Relaxed structures: Sr2AuGe3

In Sr2AuGe3, one Au atom in 4 was replaced by Zn, Ag or Cd. All runs used one cell of 24 atoms, in which the atoms and the lattice relaxed.

Sr2AuGe3 (Fmmm), relaxed in HISS:
{"group": "Fmmm", "cell": {"a": 8.605, "b": 9.333, "c": 14.879}, "sites": [["Au", "8i", 0, 0, 0.3337], ["Ge", "8i", 0, 0, 0.1645], ["Ge", "16n", 0.2474, 0, 0.082], ["Sr", "8f", 0.25, 0.25, 0.25], ["Sr", "8h", 0, 0.2476, 0]]}

Zn substituting for Au in Sr2AuGe3 (Fmmm), 1 in 4, relaxed in r2SCAN:
24
Lattice="8.6587 0 0 0 4.6581 -7.4324 0 4.6581 7.4324" pbc="T T T"
Ge 2.183 4.658 -6.221
Ge 6.476 4.658 -6.221
Ge 0 4.658 -5.016
Au 4.329 4.658 -4.944
Sr 2.142 2.355 -3.727
Sr 6.517 2.355 -3.727
Sr 2.142 6.961 -3.727
Sr 6.517 6.961 -3.727
Au 0 4.658 -2.475
Ge 4.329 4.658 -2.441
Ge 2.183 4.658 -1.217
Ge 6.476 4.658 -1.217
Sr 0 2.304 -0.01
Sr 4.329 2.38 0.034
Sr 4.329 6.936 0.034
Sr 0 7.012 -0.01
Ge 2.177 4.658 1.254
Ge 6.482 4.658 1.254
Au 0 4.658 2.458
Ge 4.329 4.658 2.512
Ge 0 4.658 4.965
Zn 4.329 4.658 4.968
Ge 2.198 4.658 6.169
Ge 6.461 4.658 6.169

Zn substituting for Au in Sr2AuGe3 (Fmmm), 1 in 4, relaxed in PBEsol:
24
Lattice="8.6316 0 0 0 4.5756 -7.3945 0 4.5756 7.3945" pbc="T T T"
Ge 2.18 4.576 -6.187
Ge 6.451 4.576 -6.187
Ge 0 4.576 -4.989
Au 4.316 4.576 -4.916
Sr 2.135 2.31 -3.707
Sr 6.496 2.31 -3.707
Sr 2.135 6.841 -3.707
Sr 6.496 6.841 -3.707
Au 0 4.576 -2.466
Ge 4.316 4.576 -2.43
Ge 2.172 4.576 -1.215
Ge 6.459 4.576 -1.215
Sr 0 2.262 -0.01
Sr 4.316 2.334 0.032
Sr 4.316 6.817 0.032
Sr 0 6.889 -0.01
Ge 2.169 4.576 1.249
Ge 6.463 4.576 1.249
Au 0 4.576 2.448
Ge 4.316 4.576 2.5
Ge 0 4.576 4.943
Zn 4.316 4.576 4.944
Ge 2.196 4.576 6.133
Ge 6.436 4.576 6.133

Zn substituting for Au in Sr2AuGe3 (Fmmm), 1 in 4, relaxed in HISS:
24
Lattice="8.5755 0 0 0 4.6927 -7.4092 0 4.6927 7.4092" pbc="T T T"
Ge 2.149 4.693 -6.202
Ge 6.426 4.693 -6.202
Ge 0 4.693 -4.998
Au 4.288 4.693 -4.932
Sr 2.121 2.376 -3.717
Sr 6.455 2.376 -3.717
Sr 2.121 7.009 -3.717
Sr 6.455 7.009 -3.717
Au 0 4.693 -2.465
Ge 4.288 4.693 -2.43
Ge 2.167 4.693 -1.211
Ge 6.409 4.693 -1.211
Sr 0 2.318 -0.007
Sr 4.288 2.41 0.034
Sr 4.288 6.975 0.034
Sr 0 7.067 -0.007
Ge 2.16 4.693 1.242
Ge 6.416 4.693 1.242
Au 0 4.693 2.451
Ge 4.288 4.693 2.489
Ge 0 4.693 4.947
Zn 4.288 4.693 4.947
Ge 2.156 4.693 6.166
Ge 6.419 4.693 6.166

Zn substituting for Au in Sr2AuGe3 (Fmmm), 1 in 4, relaxed in HSE06:
24
Lattice="8.6486 0 0 0 4.6816 -7.4437 0 4.6816 7.4437" pbc="T T T"
Ge 2.176 4.682 -6.227
Ge 6.473 4.682 -6.227
Ge 0 4.682 -5.019
Au 4.324 4.682 -4.953
Sr 2.139 2.368 -3.734
Sr 6.51 2.368 -3.734
Sr 2.139 6.995 -3.734
Sr 6.51 6.995 -3.734
Au 0 4.682 -2.476
Ge 4.324 4.682 -2.444
Ge 2.18 4.682 -1.22
Ge 6.469 4.682 -1.22
Sr 0 2.309 -0.008
Sr 4.324 2.402 0.034
Sr 4.324 6.961 0.034
Sr 0 7.055 -0.008
Ge 2.173 4.682 1.25
Ge 6.476 4.682 1.25
Au 0 4.682 2.461
Ge 4.324 4.682 2.501
Ge 0 4.682 4.969
Zn 4.324 4.682 4.973
Ge 2.18 4.682 6.19
Ge 6.468 4.682 6.19

Ag substituting for Au in Sr2AuGe3 (Fmmm), 1 in 4, relaxed in r2SCAN:
24
Lattice="8.6634 0 0 0 4.6428 -7.4821 0 4.6428 7.4821" pbc="T T T"
Ge 2.145 4.643 -6.248
Ge 6.518 4.643 -6.248
Ge 0 4.643 -5.008
Au 4.332 4.643 -4.992
Sr 2.151 2.328 -3.75
Sr 6.512 2.328 -3.75
Au 0 4.643 -2.485
Ge 4.332 4.643 -2.469
Ge 2.178 4.643 -1.234
Ge 6.485 4.643 -1.234
Sr 0 2.299 -0.002
Sr 4.332 2.345 0.019
Sr 4.332 6.941 0.019
Sr 0 6.986 -0.002
Ge 2.178 4.643 1.227
Ge 6.485 4.643 1.227
Au 0 4.643 2.488
Ge 4.332 4.643 2.458
Sr 2.151 2.315 3.732
Sr 6.512 2.315 3.732
Ge 0 4.643 5.02
Ag 4.332 4.643 4.992
Ge 2.142 4.643 6.253
Ge 6.522 4.643 6.253

Ag substituting for Au in Sr2AuGe3 (Fmmm), 1 in 4, relaxed in PBEsol:
24
Lattice="8.6249 0 0 0 4.5678 -7.4438 0 4.5678 7.4438" pbc="T T T"
Ge 2.142 4.568 -6.214
Ge 6.483 4.568 -6.214
Ge 0 4.568 -4.981
Au 4.312 4.568 -4.964
Sr 2.143 2.29 -3.73
Sr 6.482 2.29 -3.73
Au 0 4.568 -2.476
Ge 4.312 4.568 -2.46
Ge 2.164 4.568 -1.231
Ge 6.461 4.568 -1.231
Sr 0 2.263 -0.002
Sr 4.312 2.307 0.017
Sr 4.312 6.828 0.017
Sr 0 6.873 -0.002
Ge 2.165 4.568 1.227
Ge 6.46 4.568 1.227
Au 0 4.568 2.478
Ge 4.312 4.568 2.454
Sr 2.143 2.278 3.714
Sr 6.482 2.278 3.714
Ge 0 4.568 4.99
Ag 4.312 4.568 4.966
Ge 2.14 4.568 6.215
Ge 6.485 4.568 6.215

Ag substituting for Au in Sr2AuGe3 (Fmmm), 1 in 4, relaxed in HISS:
24
Lattice="8.6226 0 0 0 4.6633 -7.4547 0 4.6633 7.4547" pbc="T T T"
Ge 2.126 4.663 -6.228
Ge 6.497 4.663 -6.228
Ge 0 4.663 -4.995
Au 4.311 4.663 -4.974
Sr 2.142 2.337 -3.735
Sr 6.481 2.337 -3.735
Au 0 4.663 -2.476
Ge 4.311 4.663 -2.451
Ge 2.174 4.663 -1.226
Ge 6.449 4.663 -1.226
Sr 0 2.304 -0.002
Sr 4.311 2.359 0.017
Sr 0 7.023 -0.002
Sr 4.311 6.967 0.017
Ge 2.173 4.663 1.214
Ge 6.45 4.663 1.214
Ge 4.311 4.663 2.432
Au 0 4.663 2.48
Sr 2.142 2.326 3.72
Sr 6.481 2.326 3.72
Ge 0 4.663 5.011
Ag 4.311 4.663 4.973
Ge 2.12 4.663 6.24
Ge 6.503 4.663 6.24

Ag substituting for Au in Sr2AuGe3 (Fmmm), 1 in 4, relaxed in HSE06:
24
Lattice="8.6634 0 0 0 4.6628 -7.4886 0 4.6628 7.4886" pbc="T T T"
Ge 2.142 4.663 -6.254
Ge 6.521 4.663 -6.254
Ge 0 4.663 -5.013
Au 4.332 4.663 -4.997
Sr 2.152 2.337 -3.752
Sr 6.512 2.337 -3.752
Au 0 4.663 -2.487
Ge 4.332 4.663 -2.468
Ge 2.179 4.663 -1.234
Ge 6.485 4.663 -1.234
Sr 0 2.301 -0.002
Sr 4.332 2.363 0.018
Sr 0 7.025 -0.002
Sr 4.332 6.963 0.018
Ge 2.178 4.663 1.225
Ge 6.485 4.663 1.225
Au 0 4.663 2.491
Ge 4.332 4.663 2.453
Sr 2.152 2.326 3.736
Sr 6.512 2.326 3.736
Ge 0 4.663 5.027
Ag 4.332 4.663 4.996
Ge 2.137 4.663 6.263
Ge 6.526 4.663 6.263

Cd substituting for Au in Sr2AuGe3 (Fmmm), 1 in 4, relaxed in r2SCAN:
24
Lattice="8.7055 0 0 0 4.665 -7.4906 0 4.665 7.4906" pbc="T T T"
Ge 2.177 4.665 -6.24
Ge 6.529 4.665 -6.24
Ge 0 4.665 -5.023
Au 4.353 4.665 -4.99
Sr 2.136 2.37 -3.766
Sr 6.569 2.37 -3.766
Sr 2.136 6.96 -3.766
Sr 6.569 6.96 -3.766
Au 0 4.665 -2.483
Ge 4.353 4.665 -2.467
Ge 2.186 4.665 -1.242
Ge 6.519 4.665 -1.242
Sr 0 2.314 0.003
Sr 4.353 2.388 0.04
Sr 4.353 6.941 0.04
Sr 0 7.016 0.003
Ge 2.17 4.665 1.235
Ge 6.536 4.665 1.235
Ge 4.353 4.665 2.419
Au 0 4.665 2.48
Ge 0 4.665 4.997
Cd 4.353 4.665 5.001
Ge 2.117 4.665 6.278
Ge 6.588 4.665 6.278

Cd substituting for Au in Sr2AuGe3 (Fmmm), 1 in 4, relaxed in PBEsol:
24
Lattice="8.6758 0 0 0 4.5815 -7.4517 0 4.5815 7.4517" pbc="T T T"
Ge 2.174 4.581 -6.203
Ge 6.502 4.581 -6.203
Ge 0 4.581 -4.996
Au 4.338 4.581 -4.96
Sr 2.13 2.323 -3.746
Sr 6.546 2.323 -3.746
Sr 2.13 6.84 -3.746
Sr 6.546 6.84 -3.746
Au 0 4.581 -2.473
Ge 4.338 4.581 -2.456
Ge 2.176 4.581 -1.238
Ge 6.5 4.581 -1.238
Sr 0 2.271 0.004
Sr 4.338 2.342 0.038
Sr 4.338 6.821 0.038
Sr 0 6.892 0.004
Ge 2.16 4.581 1.23
Ge 6.516 4.581 1.23
Ge 4.338 4.581 2.409
Au 0 4.581 2.467
Ge 0 4.581 4.968
Cd 4.338 4.581 4.975
Ge 2.115 4.581 6.242
Ge 6.561 4.581 6.242

Cd substituting for Au in Sr2AuGe3 (Fmmm), 1 in 4, relaxed in HISS:
24
Lattice="8.6289 0 0 0 4.6991 -7.4598 0 4.6991 7.4598" pbc="T T T"
Ge 2.148 4.699 -6.219
Ge 6.48 4.699 -6.219
Ge 0 4.699 -5.008
Au 4.314 4.699 -4.97
Sr 2.117 2.391 -3.752
Sr 6.511 2.391 -3.752
Sr 2.117 7.007 -3.752
Sr 6.511 7.007 -3.752
Au 0 4.699 -2.474
Ge 4.314 4.699 -2.45
Ge 2.173 4.699 -1.232
Ge 6.456 4.699 -1.232
Sr 0 2.326 0.004
Sr 4.314 2.417 0.039
Sr 4.314 6.981 0.039
Sr 0 7.072 0.004
Ge 2.156 4.699 1.224
Ge 6.473 4.699 1.224
Ge 4.314 4.699 2.405
Au 0 4.699 2.473
Ge 0 4.699 4.983
Cd 4.314 4.699 4.98
Ge 2.091 4.699 6.259
Ge 6.537 4.699 6.259

Cd substituting for Au in Sr2AuGe3 (Fmmm), 1 in 4, relaxed in HSE06:
24
Lattice="8.6926 0 0 0 4.6892 -7.4991 0 4.6892 7.4991" pbc="T T T"
Ge 2.171 4.689 -6.247
Ge 6.522 4.689 -6.247
Ge 0 4.689 -5.028
Au 4.346 4.689 -4.996
Sr 2.133 2.384 -3.771
Sr 6.559 2.384 -3.771
Sr 2.133 6.995 -3.771
Sr 6.559 6.995 -3.771
Au 0 4.689 -2.485
Ge 4.346 4.689 -2.469
Ge 2.184 4.689 -1.242
Ge 6.509 4.689 -1.242
Sr 0 2.318 0.004
Sr 4.346 2.411 0.039
Sr 4.346 6.968 0.039
Sr 0 7.06 0.004
Ge 2.167 4.689 1.233
Ge 6.526 4.689 1.233
Ge 4.346 4.689 2.419
Au 0 4.689 2.484
Ge 0 4.689 5.002
Cd 4.346 4.689 5.007
Ge 2.11 4.689 6.29
Ge 6.582 4.689 6.29
